Relaxed structures from a DFT study of a recoiling Ge atom in Ge (Fd-3m); bonded to 4 Ge, 144-atom cell at 0 K, 54° from pointing at a bonded neighbour, on a line that passes 1.3 Å from the Ge atom 4.5 Å ahead

They can include metastable forms, forms that only their symmetry keeps from distorting, and reference structures, such as a clean host or a free molecule. Many lattices were held, and may come from another functional. Learned potentials proposed many of the starting structures, and made any amorphous part.

A supercell after a recoil (144 Ge atoms), relaxed in r2SCAN:
144
Lattice="11.3572 -8.5179 -8.5179 11.3572 -8.5179 8.5179 -11.3572 -8.5179 -8.5179" pbc="T T T"
Ge 2.918 -16.93 -14.223
Ge 4.336 -18.35 -12.799
Ge 1.497 -15.506 -12.804
Ge 0.067 -16.932 -11.399
Ge 5.773 -16.928 -11.393
Ge -2.655 -14.056 -11.397
Ge 2.913 -14.07 -11.393
Ge 7.197 -18.343 -9.962
Ge 4.338 -15.501 -9.989
Ge 1.485 -12.658 -9.962
Ge 7.107 -12.631 -9.996
Ge -1.341 -15.535 -9.933
Ge -4.084 -12.571 -9.887
Ge 8.559 -22.637 -8.584
Ge 5.758 -19.759 -8.571
Ge 2.911 -16.92 -8.577
Ge 5.753 -14.088 -8.557
Ge 8.569 -11.261 -8.573
Ge 2.938 -11.248 -8.57
Ge 8.626 -16.93 -8.529
Ge 0.082 -14.092 -8.549
Ge -2.643 -11.149 -8.482
Ge 10.017 -24.023 -7.165
Ge 7.204 -21.163 -7.157
Ge 4.349 -18.324 -7.161
Ge 1.489 -9.855 -7.155
Ge 7.092 -9.848 -7.215
Ge 12.856 -21.197 -7.138
Ge 10.078 -18.333 -7.099
Ge 1.497 -15.517 -7.133
Ge 7.19 -15.504 -7.138
Ge 12.821 -15.485 -7.089
Ge -1.327 -12.689 -7.099
Ge 4.327 -12.681 -7.138
Ge 9.998 -12.667 -7.137
Ge -4.174 -9.804 -7.113
Ge 12.847 -9.822 -7.126
Ge 8.632 -8.506 -5.829
Ge 11.436 -22.616 -5.722
Ge 8.625 -19.753 -5.72
Ge 14.236 -19.774 -5.686
Ge 0.054 -16.916 -5.718
Ge 5.76 -16.916 -5.721
Ge -2.789 -14.093 -5.694
Ge 2.917 -14.097 -5.714
Ge 8.622 -14.109 -5.7
Ge 14.303 -14.11 -5.692
Ge 5.758 -11.272 -5.725
Ge 11.44 -11.263 -5.721
Ge -5.593 -11.244 -5.706
Ge 0.088 -11.25 -5.699
Ge -2.718 -8.399 -5.728
Ge 2.909 -8.424 -5.741
Ge 11.548 -16.982 -5.607
Ge 7.277 -7.059 -4.38
Ge 15.7 -21.186 -4.309
Ge 10.102 -21.112 -4.304
Ge 7.216 -18.313 -4.313
Ge -1.363 -15.514 -4.282
Ge 4.34 -15.508 -4.296
Ge 10.082 -15.515 -4.282
Ge -4.245 -12.714 -4.276
Ge 1.5 -12.681 -4.291
Ge 7.187 -12.685 -4.297
Ge 12.854 -12.686 -4.307
Ge -1.352 -9.85 -4.295
Ge 4.311 -9.859 -4.323
Ge 10.021 -9.855 -4.305
Ge -4.166 -6.994 -4.308
Ge 1.465 -7.024 -4.326
Ge 13.227 -18.161 -4.103
Ge 15.326 -15.703 -4.105
Ge 5.76 -19.687 -2.877
Ge 11.57 -19.666 -2.915
Ge 2.915 -16.915 -2.879
Ge 8.634 -16.914 -2.869
Ge 16.984 -14.185 -2.928
Ge 0.069 -14.094 -2.874
Ge 5.761 -14.095 -2.874
Ge -2.794 -11.272 -2.885
Ge 2.916 -11.266 -2.862
Ge 8.629 -11.293 -2.88
Ge 14.277 -11.272 -2.873
Ge 5.766 -8.499 -2.873
Ge 0.049 -8.415 -2.869
Ge 2.831 -5.58 -2.872
Ge 5.769 -5.595 -2.854
Ge -2.797 -5.55 -2.874
Ge 16.98 -19.681 -2.838
Ge 11.569 -14.183 -2.834
Ge 13.231 -15.699 -1.654
Ge 15.314 -18.179 -1.648
Ge 10.108 -18.305 -1.473
Ge 1.492 -15.51 -1.457
Ge 7.191 -15.509 -1.459
Ge 18.458 -15.528 -1.477
Ge -1.369 -12.686 -1.466
Ge 10.075 -12.726 -1.474
Ge 1.462 -9.86 -1.46
Ge 12.851 -9.84 -1.466
Ge -1.365 -6.974 -1.458
Ge 4.318 -18.318 -1.433
Ge 4.341 -12.685 -1.45
Ge 15.705 -12.688 -1.445
Ge 7.211 -9.881 -1.434
Ge 4.24 -7.089 -1.359
Ge 1.463 -4.128 -1.431
Ge 16.98 -16.985 -0.152
Ge 0.075 -16.937 -0.051
Ge 11.58 -16.867 -0.122
Ge 14.241 -14.095 -0.064
Ge 5.767 -16.915 -0.029
Ge 2.913 -14.098 -0.036
Ge 8.62 -14.097 -0.043
Ge 0.055 -11.281 -0.031
Ge 5.756 -11.271 -0.029
Ge 11.417 -11.25 -0.044
Ge 8.565 -8.422 -0.002
Ge 0.058 -5.577 -0.031
Ge 2.907 -2.72 -0.033
Ge 2.822 -8.508 0.074
Ge 5.754 -5.565 0.05
Ge 10.074 -15.52 1.334
Ge 15.672 -15.521 1.339
Ge 4.333 -15.51 1.39
Ge 7.186 -12.687 1.382
Ge 12.833 -12.677 1.361
Ge 4.351 -9.88 1.428
Ge 10 -9.841 1.398
Ge 4.308 -4.121 1.408
Ge 7.133 -7.033 1.457
Ge 17.112 -14.093 2.725
Ge 14.192 -11.168 2.729
Ge 5.761 -14.1 2.806
Ge 11.418 -14.079 2.798
Ge 8.559 -11.241 2.818
Ge 5.622 -8.376 2.907
Ge 15.612 -12.592 4.148
Ge 9.991 -12.666 4.225
Ge 7.108 -9.827 4.233
Ge 12.825 -9.801 4.236
Ge 11.412 -11.245 5.638
Ge 8.554 -8.417 5.638
Ge 9.988 -9.827 7.057
